Relaxed crystal structures

Mg3Cu3Ga8 (Immm), relaxed in r2SCAN:
{"group": "Immm", "cell": {"a": 4.032, "b": 9.702, "c": 11.659}, "sites": [["Mg", "2a", 0, 0, 0], ["Mg", "4i", 0, 0, 0.311], ["Cu", "2d", 0.5, 0, 0.5], ["Cu", "4h", 0, 0.1763, 0.5], ["Ga", "8l", 0, 0.2937, 0.1311], ["Ga", "8l", 0, 0.3696, 0.3476]]}

MgRuGa2 (Fm-3m), relaxed in r2SCAN:
{"group": "Fm-3m", "cell": {"a": 6.187}, "sites": [["Ru", "4a", 0, 0, 0], ["Mg", "4b", 0.5, 0.5, 0.5], ["Ga", "8c", 0.25, 0.25, 0.25]]}

RuZnGa2 (Fm-3m), relaxed in r2SCAN:
{"group": "Fm-3m", "cell": {"a": 6.088}, "sites": [["Ru", "4a", 0, 0, 0], ["Zn", "4b", 0.5, 0.5, 0.5], ["Ga", "8c", 0.25, 0.25, 0.25]]}

MgGa3Te4 (P-3m1), relaxed in r2SCAN:
{"group": "P-3m1", "cell": {"a": 8.36, "c": 7.966}, "sites": [["Mg", "1a", 0, 0, 0], ["Mg", "1b", 0, 0, 0.5], ["Ga", "6i", 0.4974, 0.5026, 0.1516], ["Te", "2d", "1/3", "2/3", 0.3074], ["Te", "6i", 0.155, 0.845, 0.7415]]}

Mg3Ga6As8 (P-42m), relaxed in r2SCAN:
{"group": "P-42m", "cell": {"a": 5.821, "c": 11.566}, "sites": [["Mg", "1a", 0, 0, 0], ["Mg", "2e", 0.5, 0, 0], ["Ga", "2g", 0, 0, 0.2634], ["Ga", "2h", 0.5, 0.5, 0.2585], ["Ga", "2f", 0.5, 0, 0.5], ["As", "4n", 0.2469, 0.2469, 0.1389], ["As", "4n", 0.2508, 0.2508, 0.6196]]}

Mg3Ga6As8 (P3m1), relaxed in r2SCAN:
{"group": "P3m1", "cell": {"a": 4.078, "c": 26.607}, "sites": [["Mg", "1a", 0, 0, 0], ["As", "1b", "1/3", "2/3", 0.0526], ["Mg", "1c", "2/3", "1/3", 0.091], ["Mg", "1b", "1/3", "2/3", 0.166], ["As", "1c", "2/3", "1/3", 0.1896], ["Ga", "1c", "2/3", "1/3", 0.2809], ["As", "1a", 0, 0, 0.3109], ["Ga", "1a", 0, 0, 0.403], ["As", "1b", "1/3", "2/3", 0.433], ["Ga", "1b", "1/3", "2/3", 0.5251], ["As", "1c", "2/3", "1/3", 0.555], ["Ga", "1c", "2/3", "1/3", 0.6472], ["As", "1a", 0, 0, 0.6771], ["Ga", "1a", 0, 0, 0.7693], ["As", "1b", "1/3", "2/3", 0.799], ["Ga", "1b", "1/3", "2/3", 0.8909], ["As", "1c", "2/3", "1/3", 0.9268]]}

Mg3Ga10As12 (P3m1), relaxed in r2SCAN:
{"group": "P3m1", "cell": {"a": 4.068, "c": 40.073}, "sites": [["Mg", "1a", 0, 0, 0], ["As", "1b", "1/3", "2/3", 0.0331], ["Mg", "1c", "2/3", "1/3", 0.0596], ["Mg", "1b", "1/3", "2/3", 0.1097], ["As", "1c", "2/3", "1/3", 0.1248], ["Ga", "1c", "2/3", "1/3", 0.1858], ["As", "1a", 0, 0, 0.2056], ["Ga", "1a", 0, 0, 0.267], ["As", "1b", "1/3", "2/3", 0.2868], ["Ga", "1b", "1/3", "2/3", 0.3482], ["As", "1c", "2/3", "1/3", 0.3679], ["Ga", "1c", "2/3", "1/3", 0.4294], ["As", "1a", 0, 0, 0.4491], ["Ga", "1a", 0, 0, 0.5105], ["As", "1b", "1/3", "2/3", 0.5302], ["Ga", "1b", "1/3", "2/3", 0.5917], ["As", "1c", "2/3", "1/3", 0.6114], ["Ga", "1c", "2/3", "1/3", 0.6728], ["As", "1a", 0, 0, 0.6925], ["Ga", "1a", 0, 0, 0.754], ["As", "1b", "1/3", "2/3", 0.7737], ["Ga", "1b", "1/3", "2/3", 0.8351], ["As", "1c", "2/3", "1/3", 0.8548], ["Ga", "1c", "2/3", "1/3", 0.9162], ["As", "1a", 0, 0, 0.9364]]}

Mg3Ga6As8 (Pmm2), relaxed in r2SCAN:
{"group": "Pmm2", "cell": {"a": 4.092, "b": 8.193, "c": 11.675}, "sites": [["Mg", "1a", 0, 0, 0], ["Mg", "2h", 0.5, 0.2784, 0.0037], ["As", "1c", 0.5, 0, 0.1386], ["As", "1d", 0.5, 0.5, 0.1516], ["Ga", "1a", 0, 0, 0.2726], ["Ga", "1b", 0, 0.5, 0.2616], ["As", "2g", 0, 0.2532, 0.3862], ["Ga", "2h", 0.5, 0.2476, 0.5051], ["As", "1c", 0.5, 0, 0.6242], ["As", "1d", 0.5, 0.5, 0.6246], ["Ga", "1a", 0, 0, 0.7414], ["Ga", "1b", 0, 0.5, 0.7446], ["As", "2g", 0, 0.2494, 0.8654]]}

Mg3Ga12As14 (P3m1), relaxed in r2SCAN:
{"group": "P3m1", "cell": {"a": 4.048, "c": 46.237}, "sites": [["Mg", "1a", 0, 0, 0], ["As", "1b", "1/3", "2/3", 0.0302], ["Mg", "1c", "2/3", "1/3", 0.0528], ["Mg", "1b", "1/3", "2/3", 0.0957], ["As", "1c", "2/3", "1/3", 0.1095], ["Ga", "1c", "2/3", "1/3", 0.1621], ["As", "1a", 0, 0, 0.1795], ["Ga", "1a", 0, 0, 0.2325], ["As", "1b", "1/3", "2/3", 0.25], ["Ga", "1b", "1/3", "2/3", 0.303], ["As", "1c", "2/3", "1/3", 0.3204], ["Ga", "1c", "2/3", "1/3", 0.3735], ["As", "1a", 0, 0, 0.3909], ["Ga", "1a", 0, 0, 0.4439], ["As", "1b", "1/3", "2/3", 0.4613], ["Ga", "1b", "1/3", "2/3", 0.5143], ["As", "1c", "2/3", "1/3", 0.5317], ["Ga", "1c", "2/3", "1/3", 0.5848], ["As", "1a", 0, 0, 0.6022], ["Ga", "1a", 0, 0, 0.6552], ["As", "1b", "1/3", "2/3", 0.6726], ["Ga", "1b", "1/3", "2/3", 0.7257], ["As", "1c", "2/3", "1/3", 0.7431], ["Ga", "1c", "2/3", "1/3", 0.7961], ["As", "1a", 0, 0, 0.8135], ["Ga", "1a", 0, 0, 0.8666], ["As", "1b", "1/3", "2/3", 0.8839], ["Ga", "1b", "1/3", "2/3", 0.9368], ["As", "1c", "2/3", "1/3", 0.9575]]}

Mg3Ga8As10 (P3m1), relaxed in r2SCAN:
{"group": "P3m1", "cell": {"a": 4.079, "c": 33.538}, "sites": [["Mg", "1a", 0, 0, 0], ["As", "1b", "1/3", "2/3", 0.0394], ["Mg", "1c", "2/3", "1/3", 0.071], ["Mg", "1b", "1/3", "2/3", 0.131], ["As", "1c", "2/3", "1/3", 0.1486], ["Ga", "1c", "2/3", "1/3", 0.2216], ["As", "1b", "1/3", "2/3", 0.2454], ["Ga", "1b", "1/3", "2/3", 0.3188], ["As", "1a", 0, 0, 0.3423], ["Ga", "1a", 0, 0, 0.4157], ["As", "1c", "2/3", "1/3", 0.4391], ["Ga", "1c", "2/3", "1/3", 0.5126], ["As", "1b", "1/3", "2/3", 0.536], ["Ga", "1b", "1/3", "2/3", 0.6094], ["As", "1a", 0, 0, 0.6328], ["Ga", "1a", 0, 0, 0.7063], ["As", "1c", "2/3", "1/3", 0.7297], ["Ga", "1c", "2/3", "1/3", 0.8032], ["As", "1b", "1/3", "2/3", 0.8265], ["Ga", "1b", "1/3", "2/3", 0.8998], ["As", "1a", 0, 0, 0.9238]]}

MgCoGa2 (P21/c), relaxed in r2SCAN:
{"group": "P2_1/c", "cell": {"a": 5.114, "b": 7.18, "c": 7.975, "beta": 125.68}, "sites": [["Mg", "4e", 0.1818, 0.0442, 0.2974], ["Co", "4e", 0.2899, 0.1044, 0.6939], ["Ga", "4e", 0.2186, 0.7207, 0.0796], ["Ga", "4e", 0.3869, 0.1411, 0.0344]]}

Mg3Ga9As11 (R3m), relaxed in r2SCAN:
{"group": "R3m", "cell": {"a": 4.072, "c": 110.433}, "sites": [["Mg", "3a", 0, 0, 0], ["As", "3a", 0, 0, 0.3453], ["Mg", "3a", 0, 0, 0.6883], ["Mg", "3a", 0, 0, 0.3732], ["As", "3a", 0, 0, 0.7119], ["Ga", "3a", 0, 0, 0.734], ["As", "3a", 0, 0, 0.4079], ["Ga", "3a", 0, 0, 0.4302], ["As", "3a", 0, 0, 0.104], ["Ga", "3a", 0, 0, 0.1263], ["As", "3a", 0, 0, 0.8001], ["Ga", "3a", 0, 0, 0.8224], ["As", "3a", 0, 0, 0.4962], ["Ga", "3a", 0, 0, 0.5185], ["As", "3a", 0, 0, 0.1923], ["Ga", "3a", 0, 0, 0.2146], ["As", "3a", 0, 0, 0.8884], ["Ga", "3a", 0, 0, 0.9107], ["As", "3a", 0, 0, 0.5845], ["Ga", "3a", 0, 0, 0.6068], ["As", "3a", 0, 0, 0.2806], ["Ga", "3a", 0, 0, 0.3029], ["As", "3a", 0, 0, 0.9769]]}
